Relaxed structures: Ni2In with Sn on 4 of 8 In sites

The cell and atoms relaxed within their starting symmetry. The learned potential PET-MAD chose the sites of any additives.

The crystal (InNi4Sn), relaxed in r2SCAN:
{"group": "P-6m2", "cell": {"a": 4.254, "c": 5.2}, "sites": [["In", "1e", "2/3", "1/3", 0], ["Ni", "1c", "1/3", "2/3", 0], ["Ni", "1f", "2/3", "1/3", 0.5], ["Ni", "2g", 0, 0, 0.2509], ["Sn", "1d", "1/3", "2/3", 0.5]]}
